Relaxed surfaces of KCB4N3 (P-6m2)

Miller indices refer to the conventional cell with roughly a = 5.1 Å, c = 5.4 Å. A slab's termination, or an adsorbate's site, needn't be the most stable one. Unless it was free, the lattice is the bulk crystal's, which may come from another functional.

A (0001) slab (24 B, 6 C, 6 K and 18 N atoms), relaxed in r2SCAN:
54
Lattice="5.1183 0 0 0 8.8652 0 0 0 31.5659" pbc="T T F"
K 0 0.171 8.116
B 2.559 5.898 10.329
C 2.559 7.39 10.325
C 0 2.951 10.412
B 1.283 3.693 10.385
B 3.835 3.693 10.385
N 1.284 5.166 10.387
N 3.834 5.166 10.387
B 0 5.898 10.411
B 2.559 1.485 10.54
N 2.559 2.955 10.458
N 0 7.391 10.485
B 1.286 8.12 10.488
B 3.833 8.12 10.488
N 1.276 0.733 10.576
N 3.843 0.733 10.576
B 0 1.489 10.561
K 2.559 4.421 13.052
K 0 8.84 13.176
N 1.284 5.156 15.742
N 3.834 5.156 15.742
N 1.275 0.723 15.824
N 3.843 0.723 15.824
B 0 1.467 15.815
B 2.559 1.464 15.806
C 0 2.942 15.783
N 2.559 2.947 15.77
B 1.278 3.679 15.758
B 3.841 3.679 15.758
B 0 5.897 15.76
B 2.559 5.899 15.751
N 0 7.38 15.796
C 2.559 7.375 15.783
B 1.281 8.112 15.808
B 3.837 8.112 15.808
K 2.559 4.408 18.39
K 0 8.854 18.513
N 1.283 5.166 20.99
N 3.835 5.166 20.99
B 0 5.917 21.026
B 2.559 5.921 21.005
N 2.559 2.959 21.08
B 1.274 3.687 21.078
B 3.845 3.687 21.078
N 0 7.387 21.108
N 1.275 0.734 21.178
N 3.843 0.734 21.178
B 0 1.466 21.237
B 2.559 1.465 21.155
C 0 2.957 21.241
C 2.559 7.383 21.154
B 1.276 8.125 21.181
B 3.843 8.125 21.181
K 2.559 4.604 23.449

A (0001) slab (12 B, 3 C, 3 K and 9 N atoms), relaxed in r2SCAN with the first 9 atoms held:
27
Lattice="5.1183 0 0 -2.5591 4.4326 0 0 0 28.8982" pbc="T T F"
N 1.275 0.736 13.115
N 3.843 0.736 13.115
B 0 1.48 13.115
B 2.559 1.478 13.115
C 0 2.955 13.115
N 2.559 2.96 13.115
B -1.278 3.693 13.115
B 1.278 3.693 13.115
K 0 0 15.783
B 0 1.464 7.743
B -1.291 3.701 7.743
B 1.291 3.701 7.743
N 1.274 0.735 7.782
N 3.845 0.735 7.782
B 2.559 1.478 7.767
C 0 2.955 7.773
N 2.559 2.962 7.782
K 0 0 10.388
N 1.275 0.736 18.511
N 3.844 0.736 18.511
B 0 1.48 18.509
B 2.559 1.478 18.515
C 0 2.955 18.528
N 2.559 2.961 18.511
B -1.278 3.693 18.509
B 1.278 3.693 18.509
K 0 0 21.122
